Relaxed structures: R-3 MgTiO3(01-12) on Pnma GdScO3(110)

2 cells of MgTiO3(01-12) on 1 of GdScO3(110), with [01-1-1] along [001]; the film is strained by +0.1% and −3.1% in the plane and +1.8% along its normal. The learned potential PET-MAD placed the film on the substrate, for up to three pairs of terminations. DFT then relaxed up to 6 Å on each side of the interface, with the rest of the substrate held and the rest of the film rigid, and the same atoms of each slab alone.

The interface (16 Gd, 20 Mg, 108 O, 16 Sc and 20 Ti atoms), relaxed in r2SCAN+rVV10:
180
Lattice="5.4513 0 0 0 9.773 0 0 0 50.4" pbc="T T F"
Gd 5.375 0.521 6.818
O 0.87 8.329 6.905
O 3.296 0.3 6.99
O 4.714 2.641 7.315
Sc 2.9 2.1 7.986
Sc 0.083 6.921 8.014
O 1.106 0.939 8.562
Gd 2.503 8.824 8.683
O 2.061 3.769 8.758
O 4.594 5.444 9.074
O 1.663 6.761 9.143
O 4.682 8.322 9.207
Gd 0.001 3.383 9.28
O 3.759 1.384 9.64
Sc 2.783 5.214 10.048
Sc 5.447 0.323 10.275
O 1.646 9.017 10.775
O 0.696 2.107 11.094
Gd 0.11 6.95 11.074
O 3.778 3.768 11.269
O 1.114 4.98 11.386
O 3.432 6.636 11.576
Gd 2.821 1.779 11.652
O 4.394 9.528 11.921
Sc 0 3.542 12.461
Sc 2.726 8.429 12.461
O 1.041 7.361 13.062
Gd 2.626 5.353 13.333
O 2.046 0.432 13.381
O 4.41 2.096 13.583
O 1.685 3.303 13.663
Gd 5.352 0.046 13.913
O 4.771 4.967 13.865
O 3.767 7.811 14.184
Sc 2.726 1.857 14.784
Sc 0 6.743 14.784
O 1.685 5.675 15.385
Gd 0.1 3.667 15.656
O 0.68 8.519 15.703
O 3.767 0.41 15.905
O 1.041 1.617 15.986
O 3.406 3.281 16.188
Gd 2.825 8.133 16.236
O 4.41 6.126 16.507
Sc 0 0.171 17.107
Sc 2.726 5.057 17.107
O 1.041 3.989 17.708
Gd 2.626 1.981 17.979
O 2.046 6.834 18.026
O 4.41 8.498 18.228
O 1.685 9.704 18.309
O 4.771 1.595 18.511
Gd 5.352 6.447 18.558
O 3.767 4.44 18.83
Sc 0 3.372 19.43
Sc 2.726 8.258 19.43
O 1.572 2.19 20.069
Gd 0.117 0.219 20.332
O 0.68 5.128 20.377
O 1.063 7.994 20.547
O 3.811 6.887 20.582
O 3.384 9.736 20.736
Gd 2.859 4.859 20.922
O 4.315 2.898 21.107
Sc 2.755 1.712 21.642
Sc 0.066 6.591 21.844
Gd 2.819 8.359 22.528
O 1.44 0.486 22.759
O 2.03 3.45 22.804
O 1.852 6.343 22.794
O 4.328 5.228 22.884
O 5.045 8.253 22.857
O 4.068 1.161 23.152
Gd 5.237 3.189 23.2
Sc 2.631 5.031 24.076
Sc 5.331 9.731 24.169
O 3.338 8.78 24.749
Gd 2.545 1.49 24.78
O 0.443 1.913 24.864
O 3.629 3.44 24.985
O 1.54 4.906 25.831
O 1.238 9.588 26.132
O 4.044 5.676 26.397
O 3.897 0.763 26.497
Ti 3.022 8.851 26.537
Ti 3.224 4.087 26.688
Mg 0.442 6.346 26.658
Mg 0.275 1.589 26.766
O 4.558 7.951 27.344
O 2.005 2.519 27.358
O 1.995 7.383 27.414
O 4.593 3.095 27.543
Ti 3.475 6.517 28.223
Mg 0.681 8.866 28.201
Ti 3.376 1.552 28.29
Mg 0.745 3.962 28.313
O 2.629 4.854 28.509
O 2.572 9.707 28.554
O 5.308 0.859 28.701
O 5.385 5.769 28.661
O 3.543 2.239 30.023
O 3.58 7.14 29.975
O 0.828 3.185 30.145
O 0.805 8.088 30.118
Ti 0.012 1.548 30.414
Mg 2.751 4.04 30.411
Ti 0.039 6.447 30.394
Mg 2.723 8.912 30.411
O 1.442 0.627 31.176
O 1.46 5.516 31.161
O 4.327 0.056 31.274
O 4.341 4.953 31.256
Mg 3.052 1.553 32.008
Ti 0.308 4.019 32.029
Mg 3.052 6.44 32.008
Ti 0.308 8.905 32.029
O 4.993 2.374 32.307
O 4.993 7.261 32.307
O 2.234 3.335 32.419
O 2.234 8.222 32.419
O 0.44 4.682 33.769
O 0.44 9.569 33.769
O 3.13 0.758 33.884
O 3.13 5.645 33.884
Mg 5.072 1.577 34.181
Ti 2.364 3.998 34.159
Mg 5.072 6.464 34.181
Ti 2.364 8.885 34.159
O 3.79 3.058 34.925
O 3.79 7.944 34.925
O 1.222 2.517 35.022
O 1.222 7.403 35.022
Ti 2.647 1.576 35.787
Mg 5.391 3.996 35.767
Ti 2.647 6.462 35.787
Mg 5.391 8.883 35.767
O 1.88 4.818 36.066
O 1.88 9.704 36.066
O 4.573 0.892 36.178
O 4.573 5.778 36.178
O 2.778 2.239 37.528
O 2.778 7.126 37.528
O 0.017 3.201 37.643
O 0.017 8.088 37.643
Ti 4.703 1.555 37.918
Mg 1.96 4.021 37.94
Ti 4.703 6.441 37.918
Mg 1.96 8.907 37.94
O 0.677 0.615 38.684
O 0.677 5.501 38.684
O 3.551 0.059 38.77
O 3.551 4.946 38.77
Mg 2.287 1.543 39.513
Ti 4.976 4.027 39.54
Mg 2.287 6.43 39.513
Ti 4.976 8.913 39.54
O 4.206 2.37 39.815
O 4.206 7.257 39.815
O 1.441 3.311 39.954
O 1.441 8.197 39.954
O 5.096 4.702 41.248
O 5.096 9.589 41.248
O 2.327 0.762 41.387
O 2.327 5.649 41.387
Mg 4.381 1.642 41.713
Ti 1.544 3.898 41.714
Mg 4.381 6.528 41.713
Ti 1.544 8.784 41.714
O 3.046 3.117 42.465
O 3.046 8.004 42.465
O 0.466 2.571 42.62
O 0.466 7.458 42.62
Ti 2.052 1.386 43.135
Ti 2.052 6.272 43.135
Mg 4.634 4.122 43.229
Mg 4.634 9.009 43.229
O 1.032 4.871 43.532
O 1.032 9.758 43.532
O 3.685 0.895 43.673
O 3.685 5.781 43.673

The strained slab of R-3 MgTiO3(01-12) alone (20 Mg, 60 O and 20 Ti atoms), relaxed in r2SCAN+rVV10:
100
Lattice="5.4513 0 0 0 9.773 0 0 0 30.72" pbc="T T F"
O 1.282 4.667 6.657
O 1.282 9.553 6.657
O 3.946 0.703 6.792
O 3.946 5.59 6.792
Mg 0.343 1.449 7.09
Mg 0.343 6.335 7.09
Ti 2.925 4.189 7.19
Ti 2.925 9.076 7.19
O 4.509 3.005 7.703
O 4.509 7.891 7.703
O 1.927 2.454 7.869
O 1.927 7.341 7.87
Ti 3.432 1.678 8.608
Mg 0.592 3.93 8.613
Ti 3.432 6.564 8.608
Mg 0.591 8.817 8.612
O 2.648 4.813 8.941
O 2.648 9.7 8.941
O 5.332 0.86 9.08
O 5.332 5.747 9.08
O 3.539 2.261 10.371
O 3.539 7.148 10.371
O 0.77 3.202 10.512
O 0.77 8.089 10.512
Ti 0.001 1.546 10.787
Mg 2.695 4.029 10.815
Ti 0.001 6.433 10.787
Mg 2.695 8.916 10.815
O 1.427 0.629 11.558
O 1.427 5.515 11.558
O 4.302 0.066 11.654
O 4.302 4.952 11.654
Mg 3.018 1.552 12.394
Ti 0.275 4.018 12.415
Mg 3.018 6.439 12.394
Ti 0.275 8.905 12.415
O 4.959 2.373 12.693
O 4.959 7.26 12.693
O 2.2 3.334 12.805
O 2.2 8.221 12.805
O 0.406 4.682 14.155
O 0.406 9.568 14.155
O 3.096 0.757 14.27
O 3.096 5.644 14.27
Ti 2.33 3.997 14.545
Ti 2.33 8.884 14.545
Mg 5.039 1.577 14.567
Mg 5.039 6.463 14.567
O 3.756 3.057 15.311
O 3.756 7.944 15.311
O 1.189 2.516 15.408
O 1.189 7.402 15.408
Ti 2.613 1.575 16.173
Mg 5.357 3.996 16.153
Ti 2.613 6.461 16.173
Mg 5.357 8.882 16.153
O 1.846 4.817 16.452
O 1.846 9.703 16.452
O 4.539 0.891 16.564
O 4.539 5.777 16.564
O 2.745 2.238 17.914
O 2.745 7.125 17.914
O 5.435 3.201 18.029
O 5.435 8.087 18.029
Ti 4.669 1.554 18.304
Mg 1.926 4.02 18.326
Ti 4.669 6.441 18.304
Mg 1.926 8.906 18.326
O 0.643 0.614 19.07
O 0.643 5.5 19.07
O 3.517 0.059 19.156
O 3.517 4.945 19.156
Mg 2.253 1.543 19.899
Ti 4.942 4.026 19.926
Mg 2.253 6.429 19.899
Ti 4.942 8.913 19.926
O 4.172 2.369 20.201
O 4.172 7.256 20.201
O 1.407 3.31 20.34
O 1.407 8.196 20.34
O 5.062 4.702 21.634
O 5.062 9.588 21.634
O 2.293 0.761 21.773
O 2.293 5.648 21.773
Mg 4.347 1.641 22.099
Ti 1.51 3.897 22.1
Mg 4.347 6.528 22.099
Ti 1.51 8.784 22.1
O 3.012 3.116 22.851
O 3.012 8.003 22.851
O 0.432 2.571 23.006
O 0.432 7.457 23.006
Ti 2.018 1.385 23.521
Ti 2.018 6.272 23.521
Mg 4.601 4.121 23.615
Mg 4.601 9.008 23.615
O 0.999 4.871 23.918
O 0.999 9.757 23.918
O 3.651 0.894 24.059
O 3.651 5.78 24.059

The interface (16 Gd, 20 Mg, 108 O, 16 Sc and 20 Ti atoms), relaxed in r2SCAN+rVV10:
180
Lattice="5.4513 0 0 0 9.773 0 0 0 50.4" pbc="T T F"
O 0.707 5.683 6.746
Gd 2.661 5.279 7.312
O 3.465 7.31 7.28
O 3.905 3.259 7.461
Sc 5.277 6.836 7.998
Sc 2.583 2.095 8.289
O 1.358 0.517 8.496
O 1.79 3.822 8.959
Gd 2.694 8.535 8.974
O 4.29 5.502 9.223
O 1.557 6.651 9.328
Gd 5.114 3.49 9.375
O 4.806 8.36 9.492
O 3.841 1.464 9.697
Sc 0.119 0.343 10.243
Sc 2.611 5.218 10.418
O 1.7 9.027 10.979
O 0.758 2.154 11.131
Gd 0.074 7.066 11.226
O 3.744 3.739 11.418
O 1.027 5.046 11.661
Gd 2.862 1.687 11.802
O 3.398 6.632 11.759
O 4.422 9.542 12.047
Sc 0 3.542 12.64
Sc 2.726 8.429 12.64
O 1.041 7.361 13.241
Gd 2.626 5.353 13.512
O 2.046 0.432 13.559
O 4.41 2.096 13.761
O 1.685 3.303 13.842
O 4.771 4.967 14.044
Gd 5.352 0.046 14.092
O 3.767 7.811 14.363
Sc 2.726 1.857 14.963
Sc 0 6.743 14.963
O 1.685 5.675 15.564
Gd 0.1 3.667 15.835
O 0.68 8.519 15.882
O 3.767 0.41 16.084
O 1.041 1.617 16.165
O 3.406 3.281 16.367
Gd 2.825 8.133 16.414
O 4.41 6.126 16.686
Sc 0 0.171 17.286
Sc 2.726 5.057 17.286
O 1.041 3.989 17.887
Gd 2.626 1.981 18.158
O 2.046 6.834 18.205
O 4.41 8.498 18.407
O 1.685 9.704 18.488
O 4.771 1.595 18.69
Gd 5.352 6.447 18.737
O 3.767 4.44 19.008
Sc 0 3.372 19.609
Sc 2.726 8.258 19.609
O 1.667 2.293 20.279
Gd 0.097 0.331 20.522
O 0.631 5.114 20.543
O 3.746 6.782 20.644
O 1.019 8.021 20.764
Gd 2.796 4.751 21.039
O 4.394 2.68 21.218
O 3.39 9.665 21.165
Sc 5.388 6.633 21.811
Sc 2.796 1.683 22.052
O 1.019 0.792 22.696
O 2.239 3.503 22.797
O 4.38 5.167 23.026
O 1.557 6.189 23.026
Gd 0.065 3.17 23.095
Gd 2.522 8.173 23.073
O 4.773 8.153 23.108
O 3.983 1.661 23.965
Sc 5.211 0.045 24.144
Sc 2.764 4.975 24.355
O 3.27 6.905 24.846
O 0.937 4.087 24.919
Gd 5.441 6.499 24.854
O 1.151 8.524 24.934
O 4.175 4.843 26.126
O 4.502 9.74 26.105
Mg 3.489 1.684 26.248
O 1.637 0.936 26.407
O 1.417 5.83 26.55
Ti 0.558 4.119 26.716
Ti 0.83 9.138 26.712
Mg 3.245 6.614 26.817
O 5.014 7.495 27.346
O 4.99 2.606 27.393
O 2.098 3.223 27.358
O 2.152 8.12 27.575
Mg 3.791 9.096 28.191
Ti 1.08 1.749 28.262
Mg 3.655 4.077 28.257
Ti 0.916 6.609 28.319
O 0.245 0.096 28.54
O 0.108 4.948 28.564
O 2.915 1.053 28.717
O 2.846 5.867 28.728
O 1.123 2.418 29.989
O 1.092 7.28 30.047
O 3.824 8.243 30.114
O 3.814 3.358 30.152
Ti 3.046 1.711 30.432
Mg 0.274 4.184 30.445
Ti 3.028 6.611 30.419
Mg 0.296 9.079 30.433
O 4.471 0.782 31.184
O 4.449 5.68 31.188
O 1.891 0.226 31.287
O 1.881 5.101 31.294
Mg 0.605 1.714 32.026
Ti 3.312 4.179 32.046
Mg 0.605 6.6 32.026
Ti 3.312 9.066 32.046
O 2.545 2.535 32.325
O 2.545 7.421 32.325
O 5.238 3.495 32.437
O 5.238 8.382 32.437
O 3.443 4.843 33.787
O 3.443 9.729 33.787
O 0.682 0.919 33.901
O 0.682 5.805 33.901
Mg 2.625 1.738 34.199
Ti 5.368 4.159 34.176
Mg 2.625 6.624 34.199
Ti 5.368 9.045 34.176
O 1.342 3.218 34.943
O 1.342 8.105 34.943
O 4.226 2.677 35.04
O 4.226 7.564 35.04
Ti 0.2 1.736 35.805
Mg 2.943 4.157 35.785
Ti 0.2 6.623 35.805
Mg 2.943 9.043 35.785
O 4.884 0.091 36.083
O 4.884 4.978 36.083
O 2.125 1.052 36.196
O 2.125 5.939 36.196
O 0.331 2.4 37.546
O 0.331 7.286 37.546
O 3.021 3.362 37.66
O 3.021 8.248 37.66
Ti 2.255 1.715 37.935
Ti 2.255 6.602 37.935
Mg 4.964 4.181 37.957
Mg 4.964 9.068 37.957
O 3.681 0.775 38.701
O 3.681 5.662 38.701
O 1.103 0.22 38.787
O 1.103 5.106 38.787
Mg 5.291 1.704 39.531
Mg 5.291 6.59 39.531
Ti 2.528 4.187 39.557
Ti 2.528 9.074 39.557
O 1.759 2.531 39.833
O 1.759 7.417 39.833
O 4.445 3.471 39.972
O 4.445 8.358 39.972
O 2.648 4.863 41.265
O 2.648 9.749 41.265
O 5.331 0.922 41.404
O 5.331 5.809 41.404
Mg 1.933 1.802 41.731
Ti 4.548 4.058 41.732
Mg 1.933 6.689 41.731
Ti 4.548 8.945 41.732
O 0.599 3.277 42.482
O 0.599 8.164 42.482
O 3.47 2.732 42.638
O 3.47 7.618 42.638
Ti 5.056 1.546 43.152
Mg 2.187 4.283 43.246
Ti 5.056 6.433 43.152
Mg 2.187 9.169 43.246
O 4.036 0.145 43.55
O 4.036 5.032 43.55
O 1.238 1.055 43.691
O 1.238 5.942 43.691
